Relaxed structures: amorphous Mg36Al35Hf29 oxide

A learned potential made each cell by melting and quenching, and DFT then relaxed it at 0 K.

A cell of the glass, with its volume free (Al14Hf12Mg15O60), relaxed in r2SCAN+rVV10:
101
Lattice="10.5616 0 0 0 10.5616 0 0 0 10.5616" pbc="T T T"
O 8.295 5.21 0.088
Mg 7.644 1.288 0.438
O 2.93 2.402 0.447
Al 8.793 6.904 0.384
O 4.77 7.148 0.371
O 5.517 4.532 0.532
O 1.844 9.887 0.523
O 2.601 5.228 0.582
Al 9.325 3.978 0.771
O 8.474 8.72 0.929
Mg 0.274 0.157 1.148
O 5.895 1.528 1.343
Mg 1.281 6.427 1.35
O 5.435 9.269 1.442
O 8.247 2.794 1.688
Hf 6.211 3.49 2.09
O 10.321 4.408 2.142
O 9.259 6.685 2.14
Hf 2.69 2.369 2.383
Hf 4.716 7.56 2.413
Mg 2.357 9.528 2.395
O 2.597 7.603 2.473
O 10.408 9.438 2.571
O 0.735 1.398 2.713
O 3.445 0.589 2.754
Hf 5.428 0.146 2.894
Hf 8.614 8.493 2.927
O 4.5 3.249 2.982
O 6.689 7.294 2.994
Mg 9.696 2.706 3.104
Al 9.815 5.529 3.401
O 7.348 9.985 3.419
O 7.039 4.482 3.663
O 2.199 3.674 3.808
O 4.652 9.031 3.876
O 0.851 6.085 3.983
O 4.199 6.388 4.089
Hf 0.195 0.004 4.237
Al 7.148 6.12 4.168
O 1.861 9.327 4.442
O 5.967 1.283 4.461
O 9.15 1.351 4.503
Mg 3.944 4.425 4.542
O 8.837 6.655 4.52
O 9.92 4.046 4.633
Hf 2.341 7.29 4.688
Al 1.13 4.453 4.882
O 9.38 9.167 4.982
Mg 5.292 7.907 5.366
Hf 7.465 10.531 5.53
O 6.406 6.232 5.73
Al 9.68 7.595 5.801
Al 4.979 1.718 5.889
O 2.461 5.376 5.883
O 0.792 0.775 5.976
O 4.954 3.498 6.046
O 3.334 1.233 6.135
Hf 9.681 2.417 6.212
Mg 6.712 4.332 6.204
O 6.97 8.68 6.188
Mg 2.697 9.933 6.206
O 1.059 3.356 6.332
O 0.805 7.639 6.317
O 3.53 8.002 6.328
O 6.061 0.696 6.82
O 8.001 3.107 6.799
O 8.735 0.593 7.001
Al 1.935 1.761 7.207
O 9.109 6.891 7.313
Al 1.987 4.526 7.374
Hf 7.093 7.054 7.627
Mg 10.522 10.479 7.615
Mg 4.649 3.889 7.984
O 6.493 5.203 8.042
Al 3.674 7.278 7.974
O 1.976 0.048 8.069
Mg 7.131 1.595 8.145
O 0.142 1.895 8.068
O 2.736 3.135 8.195
O 5.289 7.891 8.302
O 0.961 5.306 8.487
Hf 0.385 7.219 8.489
O 3.786 5.6 8.618
O 9.974 9.048 8.739
O 2.325 8.031 8.857
O 5.63 2.624 9.017
Al 9.823 2.023 9.526
O 7.653 7.746 9.516
Al 2.529 9.737 9.507
O 8.19 2.581 9.563
Mg 6.959 4.135 9.58
O 4.239 10.189 9.67
O 7.118 10.381 9.669
Al 8.666 9.457 9.853
Mg 1.851 3.776 10.032
Hf 5.724 8.907 10.038
Mg 4.537 1.572 10.219
O 9.49 0.505 10.426
O 10.51 6.942 10.428
O 0.086 3.137 10.528
Al 4.154 5.569 10.456

A cell of the glass, with its volume free (Al14Hf12Mg14O59), relaxed in r2SCAN+rVV10:
99
Lattice="10.3894 0 0 0 10.3894 0 0 0 10.3894" pbc="T T T"
O 6.379 1.459 0.124
O 4.803 6.233 0.192
O 7.801 6.373 0.174
Al 1.38 9.148 0.279
O 7.641 3.812 0.383
Mg 6.729 9.894 0.434
O 3.66 1.564 0.653
Hf 4.131 8.053 0.705
Mg 8.824 8.08 0.686
Al 10.11 1.035 0.775
Al 2.254 2.632 0.755
O 10.148 4.37 0.827
O 2.539 4.359 1.132
Hf 1.034 6.017 1.109
Al 8.521 5.147 1.252
Mg 4.471 4.673 1.415
O 2.645 9.621 1.56
O 0.997 1.935 1.832
O 2.625 6.993 1.788
O 0.023 9.832 1.848
O 8.712 1.53 1.917
O 9.573 6.644 1.915
Al 4.19 0.481 1.964
O 5.113 9.333 2.013
Hf 7.1 2.743 2.128
O 6.3 4.741 2.122
O 7.607 8.943 2.079
O 5.466 1.615 2.602
Mg 0.049 3.435 2.888
O 8.637 4.409 2.981
Mg 8.804 10.195 3
Al 6.316 8.287 3.176
Hf 1.563 10.379 3.18
O 3.168 1.189 3.271
O 0.95 5.282 3.293
O 4.077 4.285 3.363
Mg 2.917 5.862 3.355
O 5.017 6.948 3.421
Hf 9.432 6.238 3.865
Hf 6.188 5.292 4.024
O 7.512 6.949 3.951
Hf 4.429 2.519 4.198
O 6.458 3.175 4.17
O 0.016 0.072 4.533
O 7.955 0.511 4.598
O 0.371 7.676 4.646
O 5.759 9.154 4.637
O 0.024 2.687 4.836
O 2.432 9.474 4.823
Mg 4.028 8.254 4.9
O 3.019 6.588 5.183
Al 9.314 1.266 5.488
Al 6.607 10.365 5.528
Al 1.227 6.31 5.647
O 2.887 2.099 5.71
O 9.958 5.639 5.736
O 5.413 1.328 5.759
O 4.841 4.319 5.777
O 7.457 4.915 5.776
Al 1.408 3.01 5.942
O 1.954 4.657 6.149
Hf 0.602 9.174 6.091
Al 3.564 5.33 6.346
Hf 6.514 3.217 6.403
Mg 9.319 3.968 6.412
O 8.251 2.319 6.471
Hf 3.629 0.465 6.806
O 9.664 0.201 7.003
Mg 8.216 6.366 6.98
O 4.11 8.76 7.03
O 1.461 7.457 7.116
O 6.992 9.727 7.128
O 9.348 8.059 7.328
O 1.796 10.343 7.304
O 0.392 2.875 7.362
O 3.678 6.037 7.936
O 6.58 6.611 8.027
Al 3.003 7.702 7.992
Mg 5.844 8.412 8.031
Al 8.54 9.521 7.951
O 9.307 5.152 8.2
O 4.379 1.351 8.308
O 6.687 3.642 8.3
Mg 0.602 1.156 8.363
Mg 0.091 6.902 8.566
Hf 0.119 3.892 9.214
Mg 7.717 2.394 9.446
O 1.917 2.935 9.442
Mg 3.109 4.756 9.442
O 1.317 5.585 9.453
Hf 6.393 5.352 9.555
O 2.714 8.345 9.61
O 9.598 2.075 9.69
O 8.336 9.541 9.684
Al 4.849 2.054 9.824
O 5.397 8.884 9.82
O 0.838 0.231 9.993
O 4.784 3.81 9.991
O 0.305 7.755 10.379

A cell of the glass, with its volume free (Al14Hf11Mg15O58), relaxed in r2SCAN+rVV10:
98
Lattice="10.3447 0 0 0 10.3447 0 0 0 10.3447" pbc="T T T"
O 5.422 4.078 0.033
Mg 6.639 0.088 0.123
O 9.127 8.35 0.066
O 5.12 1.078 1.04
Al 9.727 1.16 1.166
Al 4.823 5.454 1.154
Mg 8.952 6.186 1.217
Al 2.61 7.454 1.229
O 0.047 2.772 1.304
O 6.177 6.715 1.264
O 3.395 3.018 1.402
Hf 6.968 3.247 1.437
O 2.416 0.12 1.461
O 7.982 1.405 1.644
Hf 1.725 4.039 1.66
O 3.125 5.78 1.73
Al 8.898 8.884 1.731
O 3.988 8.454 1.826
O 7.196 9.366 1.753
O 8.284 4.483 1.974
Al 4.074 10.325 2.113
O 0.363 5.461 2.205
O 9.985 10.176 2.298
O 5.41 4.414 2.518
O 1.551 7.897 2.617
Mg 5.835 8.082 2.648
O 8.961 7.453 2.721
Al 6.986 0.41 2.955
Mg 4.489 2.751 3.06
Mg 1.426 9.892 3.076
Mg 9.731 3.879 3.24
O 5.399 9.945 3.348
O 6.434 2.152 3.389
O 3.457 1.144 3.594
O 1.431 3.232 3.553
Hf 0.224 6.853 3.798
Mg 3.125 7.524 3.829
O 4.951 7.143 4.268
O 7.99 10.196 4.314
Mg 5.225 5.147 4.355
O 9.562 5.339 4.69
O 9.028 2.758 4.783
O 2.051 6.168 4.824
O 2.583 9.11 4.793
Al 7.25 2.762 4.851
Hf 2.358 2.152 4.97
O 3.927 3.627 5.041
O 6.889 4.452 4.953
Mg 4.344 10.156 4.969
O 0.957 0.664 5.11
Mg 9.418 0.926 5.08
O 10.126 8.429 5.126
Al 8.02 5.613 5.528
O 7.146 7.114 5.649
Hf 8.026 8.975 5.924
Al 1.17 9.351 5.859
Al 5.318 7.504 6.011
O 6.816 1.82 6.235
O 5.962 9.268 6.248
Mg 9.922 3.891 6.303
Hf 2.781 5.131 6.318
O 3.777 0.986 6.448
O 1.53 3.493 6.403
O 4.768 5.786 6.539
O 8.939 0.177 6.895
Mg 5.029 2.492 6.895
O 8.724 5.247 7.076
O 3.965 8.141 7.084
O 0.985 9.173 7.598
O 8.71 8 7.689
O 6.482 3.671 7.815
O 1.731 6.048 7.775
Hf 4.663 9.886 7.953
Hf 7.826 2.082 8.105
O 9.762 2.835 8.058
O 3.733 3.734 8.118
Mg 1.563 3.023 8.343
Al 8.489 6.389 8.347
Mg 2.431 7.956 8.321
Hf 5.316 5.056 8.423
O 5.468 1.344 8.692
Hf 9.562 9.522 8.753
O 6.833 6.406 8.89
O 3.139 9.588 9.206
O 8.077 0.448 9.26
O 2.487 1.753 9.397
Al 1.007 5.918 9.388
O 5.835 9.012 9.385
O 9.567 5.756 9.63
O 4.407 6.395 9.814
Mg 9.643 3.706 9.943
O 1.336 4.286 9.93
Hf 4.237 2.408 9.995
O 7.828 3.028 9.959
Al 5.872 7.41 10.009
Al 2.017 0.24 10.124
O 0.26 0.408 10.081
O 1.676 7.352 10.105

A cell of the glass, with its volume free (Al14Hf12Mg14O59), relaxed in r2SCAN+rVV10:
99
Lattice="10.5045 0 0 0 10.5045 0 0 0 10.5045" pbc="T T T"
Al 3.902 7.487 0.278
O 10.202 8.035 0.307
O 7.295 9.379 0.259
O 2.192 3.199 0.399
O 3.281 5.844 0.371
O 10 2.994 0.519
O 2.475 8.548 0.534
Al 7.629 0.419 0.999
Mg 8.265 7.771 0.979
O 3.102 0.685 1.24
Al 6.052 4.487 1.502
O 0.674 10.348 1.493
O 7.509 3.414 1.576
Mg 4.766 1.681 1.71
Mg 9.747 4.538 1.74
O 4.568 8.165 1.775
Mg 1.501 1.698 1.866
Hf 2.706 4.679 1.965
O 0.917 5.435 1.978
O 8.761 6.17 1.996
O 8.912 0.867 2.148
Mg 0.018 7.187 2.066
O 6.445 0.862 2.213
O 4.672 3.612 2.29
Hf 2.793 9.544 2.448
O 8.961 8.681 2.671
O 6.142 5.685 2.827
O 2.038 3.051 3.253
O 1.147 8.29 3.265
O 3.254 6.054 3.356
Hf 10.16 10.257 3.353
O 4.248 0.528 3.497
Hf 8.018 2.29 3.544
O 9.379 3.844 3.467
Hf 5.027 7.232 3.519
Al 5.92 0.024 3.673
O 1.631 0.386 3.658
Mg 7.992 5.335 3.706
O 6.382 8.823 3.852
Al 8.086 8.377 4.146
O 3.569 8.538 4.188
Mg 5.19 4.255 4.295
O 9.685 1.48 4.457
Mg 0.537 3.708 4.482
Hf 2.946 1.672 4.678
O 7.053 3.718 4.677
O 6.916 0.886 4.775
Hf 2.075 7.268 4.766
O 7.922 6.866 4.992
O 9.109 9.445 5.101
O 4.986 6.019 5.252
O 1.235 5.45 5.361
O 4.151 3.084 5.512
O 1.368 2.231 5.93
O 3.323 0.297 6.149
O 0.797 8.193 6.096
Al 9.889 1.846 6.209
O 9.712 3.682 6.213
Mg 7.39 0.142 6.525
Al 7.72 7.07 6.744
O 3.184 7.62 6.701
Al 9.912 9.186 6.746
Mg 7.601 3.468 6.787
O 0.063 0.319 6.853
O 5.96 8.097 6.962
O 8.361 1.678 7.056
Hf 0.263 5.121 7.09
Hf 4.774 6.406 7.125
Mg 4.275 9.412 7.181
Al 4.326 3.201 7.285
O 9.286 6.38 7.349
O 8.217 8.813 7.406
Hf 1.913 0.849 7.473
O 6.735 5.681 7.5
Al 1.699 8.055 7.669
O 5.965 2.831 7.763
O 3.847 4.808 7.868
O 5.995 10.496 8.139
O 3.248 2.161 8.186
O 1.33 6.479 8.44
O 0.14 8.809 8.415
O 2.52 9.542 8.388
O 0.926 3.904 8.567
Al 6.203 1.585 8.988
Hf 6.654 8.711 8.97
Mg 9.81 7.18 9.099
O 8.296 4.143 9.193
Al 7.147 5.434 9.245
Mg 2.487 5.025 9.273
O 4.862 7.786 9.296
O 1.15 1.101 9.497
O 7.82 7.069 9.574
Al 0.772 2.811 9.877
O 7.715 1.443 10.035
Mg 3.269 1.674 10.053
Hf 0.966 9.514 10.203
O 5.133 1.812 10.315
O 5.965 5.153 10.443
Al 8.316 3.014 10.502

A cell of the glass, with its volume free (Al14Hf11Mg14O57), relaxed in r2SCAN+rVV10:
96
Lattice="10.4159 0 0 0 10.4159 0 0 0 10.4159" pbc="T T T"
O 3.07 5.14 0.338
O 5.991 6.839 0.335
Al 2.605 9.141 0.289
O 7.003 1.402 0.351
O 1.234 2.525 0.396
Hf 9.738 7.817 0.383
O 3.728 2.608 0.536
O 9.174 2.943 0.623
Al 7.31 5.745 0.586
Hf 5.096 0.996 0.692
O 1.629 7.657 0.736
O 0.182 5.508 1.147
Mg 4.785 4.033 1.417
O 6.734 4.32 1.355
Mg 6.825 8.252 1.475
O 3.186 10.235 1.523
O 10.237 9.238 1.558
O 8.411 6.75 1.687
O 5.636 9.741 1.669
Mg 0.264 3.461 1.849
Hf 7.634 2.569 1.948
Mg 2.364 1.599 1.967
Hf 2.336 6.059 2.088
O 5.508 2.265 2.302
Al 9.987 0.033 2.727
O 8.327 0.651 2.805
O 0.561 1.498 2.823
Al 9.706 5.884 2.769
O 3.632 7.482 2.776
O 4.1 5.021 2.915
O 9.176 3.944 3.04
O 1.742 4.188 2.981
Hf 4.405 9.378 3.226
O 0.846 6.857 3.274
O 5.947 7.908 3.558
O 3.54 1.184 3.696
Al 4.97 6.379 3.769
Al 5.262 1.997 4.067
O 7.124 2.584 4.133
O 0.05 9.567 4.215
O 8.946 6.162 4.318
Al 1.109 8.181 4.408
O 5.791 0.314 4.474
Al 7.584 0.494 4.451
Mg 10.357 2.361 4.472
Hf 2.949 4.153 4.642
O 6.415 5.557 4.615
O 2.684 9.104 4.574
Hf 8.087 4.375 4.809
Mg 7.501 7.386 4.808
O 4.622 3.204 5.227
O 4.005 5.981 5.217
O 7.995 9.292 5.186
Hf 2.438 0.608 5.404
O 8.987 1.151 5.42
O 1.736 2.552 5.394
O 9.726 3.579 5.773
Al 9.699 9.973 5.807
O 0.88 7.535 6.032
O 1.926 4.989 6.131
Mg 5.477 4.796 6.259
Mg 2.654 6.769 6.277
O 0.857 0.223 6.547
O 7.395 3.994 6.746
O 8.071 6.981 6.829
O 3.7 0.512 6.853
Mg 8.41 2.219 7.096
Hf 0.782 3.757 7.155
Al 9.922 7.17 7.181
Mg 7.604 8.935 7.16
O 9.52 8.979 7.273
Mg 5.527 0.213 7.521
O 9.819 5.388 7.583
O 7.414 0.574 7.721
Al 7.813 5.465 7.781
O 5.793 8.718 7.765
O 5.979 5.655 7.979
O 3.431 6.61 7.979
Mg 0.476 9.791 8.349
O 2.431 2.554 8.351
Al 3.092 0.932 8.485
O 9.834 2.815 8.458
Hf 5.209 7.253 8.883
O 0.347 7.518 8.926
O 1.365 4.683 9.04
O 4.684 0.73 9.202
O 2.12 10.136 9.315
Hf 2.142 6.545 9.446
O 8.22 5.572 9.548
Mg 7.941 0.119 9.596
O 9.843 0.323 9.658
Mg 9.864 4.611 9.662
Al 2.471 3.468 9.928
Al 10.182 1.948 9.963
O 3.688 8.005 9.973
O 8.045 8.672 10.255

A cell of the glass, with its volume free (Al14Hf12Mg15O60), relaxed in r2SCAN+rVV10:
101
Lattice="10.486 0 0 0 10.486 0 0 0 10.486" pbc="T T T"
O 7.54 5.511 0.026
O 8.95 3.354 0.136
O 9.897 6.498 0.204
O 7.423 8.629 0.184
O 2.114 6.998 0.708
Hf 6.498 4.027 0.763
O 6.177 1.991 1.017
O 1.4 2.857 1.048
Al 4.541 1.495 1.106
Mg 8.02 7.023 1.142
O 4.918 7.829 1.069
Hf 0.384 8.071 1.08
Mg 1.122 5.217 1.251
Mg 3.994 5.968 1.289
Mg 3.16 8.863 1.309
Mg 0.571 0.968 1.453
O 4.381 10.413 1.787
Al 9.25 3.266 1.892
O 9.334 1.531 2.093
O 1.135 9.652 2.062
O 5.357 4.904 2.325
O 9.377 8.05 2.415
Mg 7.393 1.417 2.456
O 3.859 2.387 2.5
O 7.634 3.587 2.489
O 10.155 4.654 2.463
Mg 5.603 9.059 2.516
Al 2.227 3.079 2.552
O 2.527 4.818 2.68
O 7.585 6.527 3.089
Mg 3.157 0.45 3.297
O 1.006 6.861 3.258
O 3.005 8.872 3.347
O 1.512 1.677 3.363
O 7.028 10.12 3.411
Hf 9.528 6.18 3.647
Hf 4.971 3.561 3.935
Mg 8.623 9.16 3.934
O 6.348 2.01 4.141
Al 2.328 5.929 4.232
O 5.26 8.177 4.222
Hf 1.06 8.835 4.175
Hf 6.039 6.356 4.383
O 10.113 10.294 4.4
Al 0.252 1.418 4.607
O 4.077 5.561 4.662
O 4.405 0.242 4.844
Al 6.155 0.384 4.804
O 9.626 2.739 4.825
Mg 7.806 3.25 4.82
Al 3.804 8.942 4.977
O 6.365 4.476 5.098
O 9.696 7.764 5.078
O 3.705 2.928 5.305
O 9.162 5.152 5.337
O 2.13 10.125 5.338
O 1.564 4.843 5.436
O 2.308 7.491 5.367
O 6.972 7.054 5.981
O 1.103 2.044 6.057
Hf 2.968 1.296 6.327
Hf 0.088 3.865 6.314
O 6.701 10.278 6.37
Mg 3.347 4.587 6.473
O 7.346 2.535 6.719
O 4.16 8.704 6.725
Hf 8.852 6.811 6.758
Al 2.708 7.799 7.092
Mg 6.116 8.428 7.149
Al 6.746 4.002 7.51
O 5.106 4.647 7.53
O 4.594 1.372 7.695
O 10.397 5.828 7.724
O 7.994 5.165 7.84
Hf 6.605 1.081 7.934
O 2.68 3.292 7.888
O 3.081 6.255 7.922
O 8.287 8.247 7.996
O 2.264 0.501 8.067
O 1.399 8.346 8.107
O 10.19 3.155 8.276
Al 4.655 5.896 8.701
Mg 4.464 3.155 8.832
O 5.566 7.35 8.786
O 8.159 0.374 8.998
Mg 1.389 6.478 8.986
Al 3.769 0.278 9.081
O 6.478 3.015 9.067
Al 1.254 9.874 9.096
O 5.421 10.039 9.269
Hf 1.522 2.785 9.429
Hf 9.325 4.965 9.42
Al 8.55 9.2 9.42
Mg 9.263 1.822 9.47
O 1.02 4.716 9.845
O 0.524 1.018 9.867
O 10.238 9.135 9.985
O 3.624 1.83 10.115
Al 5.743 8.473 10.099
O 2.733 9.655 10.089
O 4.6 4.872 10.185
